Relaxed structures from a DFT study of these cases:
- tetrakis(dimethylamido)hafnium adsorbed on a full inhibitor layer of butanal (bound by butanal → C4H7O* + ½ H2; 3.8 per nm²) on bare Ru(0001)
- the reaction [C4H7O]* + Hf(NMe2)4 → NMe2* + [C4H7O]Hf(NMe2)3* (Hf(NMe2)4 = tetrakis(dimethylamido)hafnium) at a full inhibitor layer of butanal (bound by butanal → C4H7O* + ½ H2; 3.8 per nm²) on bare Ru(0001)
- the reaction Hf(NMe2)4 → C8H23HfN4* + H* (by C-H scission; Hf(NMe2)4 = tetrakis(dimethylamido)hafnium) at a full inhibitor layer of butanal (bound by butanal → C4H7O* + ½ H2; 3.8 per nm²) on bare Ru(0001)
- the reaction Hf(NMe2)4 → Hf(NMe2)3* + NMe2* (Hf(NMe2)4 = tetrakis(dimethylamido)hafnium) at a full inhibitor layer of butanal (bound by butanal → C4H7O* + ½ H2; 3.8 per nm²) on bare Ru(0001)
- tetrakis(dimethylamido)hafnium adsorbed on a full inhibitor layer of butanal (bound by butanal → C4H7O* + ½ H2; 3.8 per nm²), less one molecule per cell, on bare Ru(0001)
- the reaction Hf(NMe2)4 → Hf(NMe2)3* + NMe2* (Hf(NMe2)4 = tetrakis(dimethylamido)hafnium) at a full inhibitor layer of butanal (bound by butanal → C4H7O* + ½ H2; 3.8 per nm²), less one molecule per cell, on bare Ru(0001)
- the reaction [C4H7O]* + Hf(NMe2)4 → NMe2* + [C4H7O]Hf(NMe2)3* (Hf(NMe2)4 = tetrakis(dimethylamido)hafnium) at a full inhibitor layer of butanal (bound by butanal → C4H7O* + ½ H2; 3.8 per nm²), less one molecule per cell, on bare Ru(0001)
- the reaction Hf(NMe2)4 → C8H23HfN4* + H* (by C-H scission; Hf(NMe2)4 = tetrakis(dimethylamido)hafnium) at a full inhibitor layer of butanal (bound by butanal → C4H7O* + ½ H2; 3.8 per nm²), less one molecule per cell, on bare Ru(0001)

They can include metastable forms and reference structures, such as a clean host or a free molecule. Learned potentials proposed many of the starting structures, and made any amorphous part.

A slab (C24H42O6Ru100), relaxed in r2SCAN+rVV10 with the first 50 atoms held:
172
Lattice="13.485 0 0 -6.7425 11.6784 0 0 0 25" pbc="T T F"
Ru 0 1.557 6
Ru 2.697 1.557 6
Ru 5.394 1.557 6
Ru 8.091 1.557 6
Ru 10.788 1.557 6
Ru -1.349 3.893 6
Ru 1.348 3.893 6
Ru 4.045 3.893 6
Ru 6.742 3.893 6
Ru 9.439 3.893 6
Ru -2.697 6.229 6
Ru 0 6.229 6
Ru 2.697 6.229 6
Ru 5.394 6.229 6
Ru 8.091 6.229 6
Ru -4.046 8.564 6
Ru -1.349 8.564 6
Ru 1.348 8.564 6
Ru 4.045 8.564 6
Ru 6.742 8.564 6
Ru -5.394 10.9 6
Ru -2.697 10.9 6
Ru 0 10.9 6
Ru 2.697 10.9 6
Ru 5.394 10.9 6
Ru 1.348 0.779 8.126
Ru 4.045 0.779 8.126
Ru 6.742 0.779 8.126
Ru 9.439 0.779 8.126
Ru 12.136 0.779 8.126
Ru 0 3.114 8.126
Ru 2.697 3.114 8.126
Ru 5.394 3.114 8.126
Ru 8.091 3.114 8.126
Ru 10.788 3.114 8.126
Ru -1.349 5.45 8.126
Ru 1.348 5.45 8.126
Ru 4.045 5.45 8.126
Ru 6.742 5.45 8.126
Ru 9.439 5.45 8.126
Ru -2.697 7.786 8.126
Ru 0 7.786 8.126
Ru 2.697 7.786 8.126
Ru 5.394 7.786 8.126
Ru 8.091 7.786 8.126
Ru -4.046 10.121 8.126
Ru -1.349 10.121 8.126
Ru 1.348 10.121 8.126
Ru 4.045 10.121 8.126
Ru 6.742 10.121 8.126
Ru 5.401 1.547 10.234
Ru 2.685 1.561 10.232
Ru 10.791 1.563 10.23
Ru 4.04 3.88 10.249
Ru 5.394 6.216 10.237
Ru 8.074 6.234 10.236
Ru -1.348 8.558 10.236
Ru 4.041 8.566 10.242
Ru 6.749 8.552 10.249
Ru -2.691 10.878 10.233
Ru -0.012 10.905 10.242
Ru 2.688 10.904 10.249
Ru 5.393 10.895 10.24
Ru -0.003 1.564 10.275
Ru 8.086 1.554 10.252
Ru -1.35 3.88 10.274
Ru 1.347 3.889 10.268
Ru 6.725 3.895 10.275
Ru 9.448 3.874 10.261
Ru -2.699 6.235 10.261
Ru 0.002 6.219 10.254
Ru 2.686 6.232 10.256
Ru -4.054 8.553 10.278
Ru 1.344 8.559 10.256
Ru -5.407 10.896 10.264
Ru 4.005 0.724 12.314
Ru 1.355 0.769 12.298
Ru 6.747 0.781 12.271
Ru 12.144 0.783 12.271
Ru 2.758 3.112 12.308
Ru 5.331 3.085 12.325
Ru 8.056 3.094 12.278
Ru -1.375 5.435 12.277
Ru 4.042 5.447 12.269
Ru 9.439 5.444 12.285
Ru 1.334 5.455 12.323
Ru 0.019 7.77 12.302
Ru 2.71 7.802 12.309
Ru 8.096 7.764 12.342
Ru -4.066 10.107 12.285
Ru -1.308 10.122 12.307
Ru 1.353 10.132 12.273
Ru 4.099 10.147 12.265
Ru 6.675 10.135 12.325
Ru 9.399 0.741 12.359
Ru -0.003 3.104 12.397
Ru 10.748 3.081 12.356
Ru 6.724 5.405 12.367
Ru -2.664 7.759 12.37
Ru 5.322 7.756 12.368
O 3.998 2.772 14.139
H 3.178 8.439 14.145
O 5.248 9.982 14.087
C 2.895 0.578 14.227
H 1.928 1.144 14.244
H 9.093 5.571 14.163
C 8.058 6.1 14.161
H -0.223 7.973 14.193
C -1.259 8.516 14.166
C 4.121 7.815 14.269
O -1.203 9.812 14.34
H -4.05 10.034 14.26
C 4.047 1.431 14.356
C 10.187 1.351 14.381
O 10.352 2.672 14.351
H 8.116 3.396 14.436
O 1.094 5.364 14.359
O 8.075 7.392 14.373
C 5.276 8.656 14.373
C 8.932 0.691 14.519
C 1.022 4.065 14.508
C 6.989 5.224 14.528
H 1.472 10.314 14.52
H 11.077 0.745 14.624
C -0.173 3.317 14.63
H -1.154 5.899 14.552
C -2.346 7.671 14.556
H 8.077 1.335 14.725
H -1.091 3.886 14.726
H 1.963 3.559 14.765
H 3.619 5.749 14.793
C -3.912 10.926 14.943
H 4.884 1.085 14.968
H -0.569 1.214 15.013
H 6.444 3.218 15.02
H 6.175 5.721 15.042
H -3.181 8.174 15.039
H 6.111 8.336 14.998
C 7.327 3.861 15.065
C 2.087 11.001 15.148
H -2.785 5.641 15.173
C -1.954 6.349 15.166
H 3.081 10.549 15.205
C 3.896 6.7 15.274
H -2.944 10.712 15.398
H -6.022 10.945 15.443
C -0.141 2.088 15.512
H 0.9 1.826 15.719
H 1.865 7.299 15.718
H 4.816 6.523 15.834
C -5.057 10.81 15.94
C 2.795 7.102 16.254
H -5.053 9.821 16.402
H 0.409 11.452 16.44
C 7.895 3.899 16.484
H 8.817 4.483 16.515
C 1.421 11.046 16.52
C -1.401 6.502 16.583
H -0.528 7.159 16.592
H 11.583 2.605 16.661
H -4.964 11.562 16.728
C -0.86 2.333 16.836
H 8.123 2.892 16.84
H 3.086 8.003 16.802
H -1.102 5.533 16.989
H 2.6 6.304 16.973
H 1.345 10.047 16.953
H 8.734 -0.001 17.205
H 7.178 4.354 17.172
H -2.156 6.934 17.245
H -0.385 3.149 17.387
H -0.832 1.441 17.467

A slab (C32H66HfN4O6Ru100), relaxed in r2SCAN+rVV10 with the first 50 atoms held:
209
Lattice="13.485 0 0 -6.7425 11.6784 0 0 0 30" pbc="T T F"
Ru 0 1.557 6
Ru 2.697 1.557 6
Ru 5.394 1.557 6
Ru 8.091 1.557 6
Ru 10.788 1.557 6
Ru -1.349 3.893 6
Ru 1.348 3.893 6
Ru 4.045 3.893 6
Ru 6.742 3.893 6
Ru 9.439 3.893 6
Ru -2.697 6.229 6
Ru 0 6.229 6
Ru 2.697 6.229 6
Ru 5.394 6.229 6
Ru 8.091 6.229 6
Ru -4.046 8.564 6
Ru -1.349 8.564 6
Ru 1.348 8.564 6
Ru 4.045 8.564 6
Ru 6.742 8.564 6
Ru -5.394 10.9 6
Ru -2.697 10.9 6
Ru 0 10.9 6
Ru 2.697 10.9 6
Ru 5.394 10.9 6
Ru 1.348 0.779 8.126
Ru 4.045 0.779 8.126
Ru 6.742 0.779 8.126
Ru 9.439 0.779 8.126
Ru 12.136 0.779 8.126
Ru 0 3.114 8.126
Ru 2.697 3.114 8.126
Ru 5.394 3.114 8.126
Ru 8.091 3.114 8.126
Ru 10.788 3.114 8.126
Ru -1.349 5.45 8.126
Ru 1.348 5.45 8.126
Ru 4.045 5.45 8.126
Ru 6.742 5.45 8.126
Ru 9.439 5.45 8.126
Ru -2.697 7.786 8.126
Ru 0 7.786 8.126
Ru 2.697 7.786 8.126
Ru 5.394 7.786 8.126
Ru 8.091 7.786 8.126
Ru -4.046 10.121 8.126
Ru -1.349 10.121 8.126
Ru 1.348 10.121 8.126
Ru 4.045 10.121 8.126
Ru 6.742 10.121 8.126
Ru 5.403 1.552 10.243
Ru 8.093 1.55 10.24
Ru 10.805 1.553 10.246
Ru -1.354 3.879 10.25
Ru 9.441 3.882 10.239
Ru 2.688 6.237 10.249
Ru 5.404 6.229 10.246
Ru 8.084 6.24 10.231
Ru 1.353 8.549 10.247
Ru -1.346 8.554 10.232
Ru 4.041 8.552 10.243
Ru -2.701 10.899 10.242
Ru -0.01 10.909 10.237
Ru 2.694 10.886 10.224
Ru 5.392 10.909 10.236
Ru -0.009 1.553 10.269
Ru 2.713 1.57 10.264
Ru 1.34 3.866 10.258
Ru 4.046 3.874 10.25
Ru 6.737 3.907 10.267
Ru -2.694 6.235 10.271
Ru -0.004 6.221 10.255
Ru -4.038 8.56 10.271
Ru 6.751 8.566 10.272
Ru -5.392 10.887 10.251
Ru 1.356 10.107 12.247
Ru 4.01 10.112 12.246
Ru 1.369 0.776 12.261
Ru 6.775 0.771 12.286
Ru 5.352 3.109 12.294
Ru 8.133 3.118 12.261
Ru 10.716 3.118 12.317
Ru -1.36 5.396 12.304
Ru 1.358 5.439 12.271
Ru 4.054 5.478 12.259
Ru 9.44 5.454 12.28
Ru 0.015 7.742 12.299
Ru 5.381 7.805 12.3
Ru 8.104 7.796 12.338
Ru -4.065 10.125 12.279
Ru -1.32 10.124 12.274
Ru 6.715 10.175 12.34
Ru 3.995 0.742 12.397
Ru 9.385 0.724 12.386
Ru 12.155 0.715 12.354
Ru -0.052 3.075 12.432
Ru 2.729 3.19 12.375
Ru 6.736 5.411 12.393
Ru -2.666 7.764 12.382
Ru 2.666 7.772 12.435
O 1.882 4.381 14.039
O 9.35 2.943 14.076
O 4.37 2.963 14.13
N 5.911 11.203 14.135
H 7.317 1.32 14.221
H 8.948 5.482 14.22
C 7.961 6.067 14.187
C -1.344 8.562 14.175
H 3.896 10.408 14.233
C 8.276 0.745 14.303
C 0.834 3.568 14.333
H -0.597 5.134 14.306
C 3.92 7.113 14.259
O 8.059 7.379 14.338
O 5.085 7.751 14.33
H -0.413 7.917 14.275
O -1.141 9.861 14.283
C 4.46 1.641 14.37
C 9.414 1.617 14.354
C -0.522 4.026 14.375
H 3.975 5.991 14.365
C 3.301 0.84 14.508
H 2.399 1.454 14.555
C 6.8 5.34 14.603
C -2.566 7.921 14.561
C 2.688 7.717 14.659
H 0.967 0.412 14.785
H 5.39 1.306 14.83
H -3.357 8.627 14.805
H 1.138 10.34 14.786
C 4.819 10.586 14.833
H 7.355 3.277 14.924
H 6.036 6.04 14.93
H 10.242 1.343 15.009
H 1.098 2.74 14.996
H 0.907 6.495 14.964
H 2.816 8.75 14.98
H -4.182 10.602 15.141
H 5.079 9.578 15.239
C -6.656 11.58 15.164
H 11.042 3.756 15.304
H -2.478 10.816 15.344
C 1.433 11.272 15.285
H 12.074 2.352 15.352
H -3.202 6.006 15.38
C -3.425 11.34 15.441
C -1.409 3.443 15.454
C 6.872 4.092 15.454
H -1.489 6.336 15.496
C 1.705 6.961 15.545
C -2.476 6.798 15.566
H 4.421 11.285 15.614
H 5.85 3.769 15.66
H 7.237 10.681 15.699
H 2.411 11.091 15.738
H 13.105 0.6 15.91
H 2.224 6.123 16.026
H -0.596 11.493 15.994
H 0.465 8.641 16.156
H 7.093 7.494 16.331
C 0.416 11.564 16.387
H 8.661 4.621 16.576
C 1.091 7.867 16.606
H 7.296 0.889 16.8
C 7.624 4.33 16.766
H 4.841 6.674 16.832
C 3.101 0.092 16.888
C -0.926 3.839 16.852
H -0.84 4.924 16.942
H 2.148 0.612 17.024
C -2.681 7.344 16.98
H 0.061 3.421 17.066
H -3.684 7.767 17.073
H 7.676 8.959 17.104
H 3.895 0.774 17.203
H -1.963 8.138 17.201
H 1.864 8.381 17.186
H 0.497 10.839 17.201
H 10.86 1.335 17.317
H 0.469 7.297 17.301
C 7.051 8.06 17.265
H 7.637 3.421 17.376
H 7.157 5.121 17.359
Hf 5.632 10.389 17.423
H -1.621 3.501 17.627
N 5.678 8.431 17.61
H -3.633 10.905 17.556
H -2.573 6.559 17.734
C 4.812 7.282 17.744
H 9.211 0.914 17.757
H 3.781 7.591 17.909
C 10.258 0.808 18.065
H 7.533 7.5 18.076
N 3.895 11.088 18.158
H -0.558 1.37 18.381
H 5.128 6.65 18.584
N 6.996 11.124 18.715
H 2.026 10.359 18.824
C 0.14 0.855 19.048
H 10.386 1.331 19.023
H 1.108 1.365 18.953
C 3.081 10.37 19.123
H 3.414 9.335 19.222
H 8.045 9.411 19.345
C -5.561 10.462 19.608
H -4.572 10.938 19.577
H -0.217 1.002 20.078
H 3.143 10.836 20.117
H -5.915 10.511 20.647

A slab (C32H66HfN4O6Ru100), relaxed in r2SCAN+rVV10 with the first 50 atoms held:
209
Lattice="13.485 0 0 -6.7425 11.6784 0 0 0 30" pbc="T T F"
Ru 0 1.557 6
Ru 2.697 1.557 6
Ru 5.394 1.557 6
Ru 8.091 1.557 6
Ru 10.788 1.557 6
Ru -1.349 3.893 6
Ru 1.348 3.893 6
Ru 4.045 3.893 6
Ru 6.742 3.893 6
Ru 9.439 3.893 6
Ru -2.697 6.229 6
Ru 0 6.229 6
Ru 2.697 6.229 6
Ru 5.394 6.229 6
Ru 8.091 6.229 6
Ru -4.046 8.564 6
Ru -1.349 8.564 6
Ru 1.348 8.564 6
Ru 4.045 8.564 6
Ru 6.742 8.564 6
Ru -5.394 10.9 6
Ru -2.697 10.9 6
Ru 0 10.9 6
Ru 2.697 10.9 6
Ru 5.394 10.9 6
Ru 1.348 0.779 8.126
Ru 4.045 0.779 8.126
Ru 6.742 0.779 8.126
Ru 9.439 0.779 8.126
Ru 12.136 0.779 8.126
Ru 0 3.114 8.126
Ru 2.697 3.114 8.126
Ru 5.394 3.114 8.126
Ru 8.091 3.114 8.126
Ru 10.788 3.114 8.126
Ru -1.349 5.45 8.126
Ru 1.348 5.45 8.126
Ru 4.045 5.45 8.126
Ru 6.742 5.45 8.126
Ru 9.439 5.45 8.126
Ru -2.697 7.786 8.126
Ru 0 7.786 8.126
Ru 2.697 7.786 8.126
Ru 5.394 7.786 8.126
Ru 8.091 7.786 8.126
Ru -4.046 10.121 8.126
Ru -1.349 10.121 8.126
Ru 1.348 10.121 8.126
Ru 4.045 10.121 8.126
Ru 6.742 10.121 8.126
Ru 8.093 1.556 10.245
Ru 10.8 1.555 10.238
Ru -1.347 3.884 10.247
Ru 1.337 3.876 10.237
Ru 4.048 3.878 10.246
Ru 9.436 3.888 10.242
Ru 2.696 6.239 10.25
Ru 8.102 6.238 10.241
Ru -1.347 8.561 10.231
Ru 6.744 8.561 10.226
Ru -5.388 10.887 10.246
Ru -0.009 10.902 10.243
Ru 2.692 10.891 10.238
Ru 5.382 10.909 10.227
Ru -0.018 1.558 10.262
Ru 2.71 1.557 10.261
Ru 5.39 1.556 10.252
Ru 6.729 3.901 10.273
Ru -2.689 6.237 10.265
Ru -0.002 6.225 10.267
Ru 5.402 6.225 10.258
Ru 4.041 8.549 10.265
Ru -4.045 8.56 10.281
Ru 1.348 8.552 10.255
Ru -2.698 10.902 10.259
Ru 1.363 0.778 12.254
Ru 6.765 0.77 12.276
Ru 5.371 3.088 12.321
Ru 8.143 3.141 12.281
Ru 10.714 3.124 12.31
Ru 2.659 3.178 12.291
Ru -1.357 5.404 12.294
Ru 1.4 5.449 12.301
Ru 4.062 5.481 12.264
Ru 9.466 5.46 12.27
Ru 0.019 7.756 12.311
Ru 2.685 7.778 12.302
Ru 5.409 7.772 12.319
Ru 8.02 7.835 12.324
Ru -4.067 10.129 12.289
Ru -1.329 10.097 12.303
Ru 1.358 10.087 12.269
Ru 4.004 10.095 12.281
Ru 6.707 10.189 12.307
Ru 9.37 0.733 12.377
Ru 12.15 0.718 12.353
Ru 3.999 0.752 12.418
Ru -0.031 3.103 12.417
Ru 6.764 5.436 12.385
Ru -2.695 7.761 12.385
N 5.982 11.202 14.043
O 9.423 2.961 14.073
O 2.002 4.335 14.055
O 6.664 7.873 14.102
H 4.123 10.044 14.244
H 7.421 1.445 14.301
O 5.144 2.767 14.311
C 0.948 3.526 14.344
C -1.485 8.418 14.265
O -1.291 9.723 14.312
C 8.331 0.815 14.352
C 4.858 1.476 14.421
C 9.495 1.634 14.36
C -0.393 3.992 14.423
H -0.452 5.094 14.368
C 7.158 6.682 14.436
H -0.562 7.778 14.387
H 1.037 0.521 14.532
C 3.555 0.969 14.609
C 6.459 5.473 14.61
C -2.74 7.803 14.573
H 5.671 0.803 14.723
H 2.807 1.75 14.722
H 5.369 5.525 14.672
H 10.011 5.772 14.816
H 8.172 6.725 14.839
C 4.986 10.471 14.815
H 1.207 2.65 14.941
H -3.498 8.522 14.885
H 0.703 10.621 14.912
H 10.354 1.339 14.961
C -6.533 11.673 15.019
H 2.422 7.175 15.067
H -4.103 10.744 15.092
H 12.152 2.269 15.235
H 6.972 3.473 15.227
H 11.148 3.688 15.274
H -1.813 6.014 15.268
C -2.796 6.485 15.309
H 5.449 9.618 15.314
H 2.398 10.765 15.339
C 1.459 11.317 15.291
C -1.315 3.344 15.43
C -3.376 11.452 15.511
C 7.106 4.496 15.567
H 8.185 4.68 15.595
H 1.39 8.499 15.574
H -6.121 10.826 15.58
H -2.441 10.899 15.57
H 4.524 11.117 15.576
H -0.255 0.684 15.739
H 4.67 7.256 15.747
C 2 7.669 15.954
H 0.268 6.363 16.057
C 4.39 7.87 16.604
C 7.799 0.094 16.695
H 6.847 0.632 16.68
C 1.098 6.683 16.691
C -3.221 6.655 16.764
H 9.272 7.11 16.822
C 3.107 8.189 16.809
C 2.929 0.216 16.906
H 1.996 0.787 16.882
C -0.892 3.594 16.878
H 5.436 4.401 16.936
C 6.501 4.646 16.962
H 1.657 5.791 16.983
H 8.551 0.766 17.118
H 0.12 3.228 17.069
H -0.904 4.659 17.12
H -3.262 5.692 17.279
H 6.596 5.67 17.336
H -2.524 7.305 17.301
H 3.689 0.858 17.359
O 5.429 8.269 17.358
H 0.946 10.914 17.364
H -1.572 3.087 17.568
H 0.675 7.133 17.595
H -3.965 11.034 17.56
H 6.986 3.972 17.674
H 2.848 8.819 17.662
H -4.362 9.002 18.534
H 5.009 11.099 18.661
H 8.144 7.556 18.802
H 3.244 11.164 18.761
H 3.605 6.572 19.155
H 4.478 5.042 19.26
Hf 5.619 8.48 19.331
C 8.518 8.471 19.283
C 4.158 11.005 19.351
C 4.234 5.958 19.815
N 7.419 9.276 19.778
H -5.047 11.13 19.769
N 4.165 9.708 20.004
H 10.98 0.15 20.075
H -4.293 8.151 20.092
N 5.429 6.681 20.216
H 2.075 9.601 20.304
C -5.63 10.483 20.44
H 6.633 4.973 20.52
H 3.621 5.676 20.683
H 6.994 11.051 20.796
C 3.021 9.513 20.862
C 6.308 5.886 21.041
H 7.197 6.459 21.312
H 3.055 8.522 21.317
H -4.993 10.257 21.308
H 2.989 10.256 21.671
H 5.813 5.573 21.971

A slab (C24H42O6Ru100), relaxed in r2SCAN+rVV10 with the first 50 atoms held:
172
Lattice="13.485 0 0 -6.7425 11.6784 0 0 0 25" pbc="T T F"
Ru 0 1.557 6
Ru 2.697 1.557 6
Ru 5.394 1.557 6
Ru 8.091 1.557 6
Ru 10.788 1.557 6
Ru -1.349 3.893 6
Ru 1.348 3.893 6
Ru 4.045 3.893 6
Ru 6.742 3.893 6
Ru 9.439 3.893 6
Ru -2.697 6.229 6
Ru 0 6.229 6
Ru 2.697 6.229 6
Ru 5.394 6.229 6
Ru 8.091 6.229 6
Ru -4.046 8.564 6
Ru -1.349 8.564 6
Ru 1.348 8.564 6
Ru 4.045 8.564 6
Ru 6.742 8.564 6
Ru -5.394 10.9 6
Ru -2.697 10.9 6
Ru 0 10.9 6
Ru 2.697 10.9 6
Ru 5.394 10.9 6
Ru 1.348 0.779 8.126
Ru 4.045 0.779 8.126
Ru 6.742 0.779 8.126
Ru 9.439 0.779 8.126
Ru 12.136 0.779 8.126
Ru 0 3.114 8.126
Ru 2.697 3.114 8.126
Ru 5.394 3.114 8.126
Ru 8.091 3.114 8.126
Ru 10.788 3.114 8.126
Ru -1.349 5.45 8.126
Ru 1.348 5.45 8.126
Ru 4.045 5.45 8.126
Ru 6.742 5.45 8.126
Ru 9.439 5.45 8.126
Ru -2.697 7.786 8.126
Ru 0 7.786 8.126
Ru 2.697 7.786 8.126
Ru 5.394 7.786 8.126
Ru 8.091 7.786 8.126
Ru -4.046 10.121 8.126
Ru -1.349 10.121 8.126
Ru 1.348 10.121 8.126
Ru 4.045 10.121 8.126
Ru 6.742 10.121 8.126
Ru 2.686 1.558 10.235
Ru 5.4 1.557 10.235
Ru 10.796 1.553 10.228
Ru 9.44 3.879 10.237
Ru -2.696 6.227 10.249
Ru 0.004 6.213 10.233
Ru 5.401 6.21 10.244
Ru 8.068 6.238 10.236
Ru -1.347 8.559 10.243
Ru 6.741 8.552 10.247
Ru -2.706 10.886 10.233
Ru -0.01 10.9 10.229
Ru 5.385 10.896 10.247
Ru 0 1.556 10.275
Ru 8.092 1.553 10.254
Ru -1.341 3.88 10.269
Ru 1.349 3.884 10.263
Ru 4.044 3.879 10.25
Ru 6.737 3.894 10.303
Ru 2.675 6.237 10.262
Ru -4.071 8.566 10.267
Ru 1.339 8.55 10.252
Ru 4.036 8.568 10.25
Ru -5.402 10.896 10.266
Ru 2.685 10.891 10.276
Ru 4.006 0.73 12.331
Ru 1.352 0.769 12.297
Ru 6.742 0.801 12.265
Ru 12.146 0.783 12.274
Ru 2.758 3.106 12.309
Ru 5.332 3.098 12.329
Ru 8.141 3.098 12.305
Ru 10.726 3.117 12.303
Ru -1.377 5.444 12.266
Ru 1.321 5.441 12.324
Ru 4.037 5.449 12.271
Ru 9.438 5.449 12.275
Ru -2.682 7.799 12.288
Ru 2.709 7.795 12.31
Ru 8.112 7.781 12.332
Ru -4.065 10.11 12.288
Ru -1.291 10.15 12.269
Ru 1.275 10.121 12.299
Ru 6.677 10.137 12.329
Ru 4.104 10.151 12.291
Ru 9.399 0.736 12.386
Ru -0.019 3.086 12.4
Ru 6.736 5.428 12.403
Ru -0.076 7.744 12.388
Ru 5.311 7.756 12.356
O 4.016 2.837 14.138
O 9.577 2.993 14.117
O 5.291 9.931 14.099
O -0.242 9.964 14.116
H 9.088 5.486 14.236
C 8.118 6.102 14.19
H -2.272 8.376 14.167
H 3.206 8.488 14.208
C 3.055 0.585 14.306
H 2.052 1.058 14.346
O 1.024 5.248 14.338
O 8.257 7.412 14.339
C -1.315 7.773 14.272
C 4.105 7.806 14.275
C 4.148 1.506 14.366
C 9.792 1.687 14.384
C -0.183 8.641 14.395
C 5.304 8.595 14.36
H -3.994 10.089 14.414
C 8.786 0.704 14.524
C 0.912 3.94 14.466
H 7.752 1.067 14.6
C -0.31 3.236 14.61
C 6.919 5.433 14.592
H 1.833 3.41 14.741
H -1.197 3.855 14.736
H 10.766 1.465 14.819
H 4.34 5.692 14.796
H -1.989 5.785 14.775
H 12.68 1.136 14.946
H 5.045 1.217 14.922
H 7.427 3.351 14.851
H 6.22 6.161 14.989
H 6.15 8.263 14.962
H 1.875 10.3 15.041
C -3.608 10.94 15.034
H 2.77 6.368 15.094
H 0.624 8.34 15.068
C 3.834 6.597 15.166
H -2.557 10.697 15.225
C -1.496 6.64 15.26
C 6.904 4.146 15.383
H 3.444 11.011 15.367
C 2.366 11.202 15.41
C -0.313 1.978 15.454
H 5.863 3.822 15.479
H 0.718 1.65 15.609
H -0.519 6.287 15.59
H -3.347 7.41 16.095
H -5.494 11.057 16.094
C -4.434 10.918 16.317
C -2.357 7.095 16.438
C 4.2 6.828 16.633
H 11.484 2.56 16.697
H 8.598 4.582 16.664
C -0.966 2.225 16.813
C 7.541 4.324 16.762
H 5.27 6.994 16.773
H -4.323 9.961 16.83
C 1.92 11.463 16.848
H 0.838 11.609 16.896
H 2.628 0.037 16.993
H 3.679 7.708 17.019
H -1.89 7.939 16.953
H 9.142 0.682 17.25
H 3.909 5.967 17.239
H -2.487 6.286 17.16
H 7.47 3.403 17.346
H 7.051 5.122 17.327
H 12.515 1.316 17.42
H -0.43 3.002 17.362
H 2.175 10.622 17.497
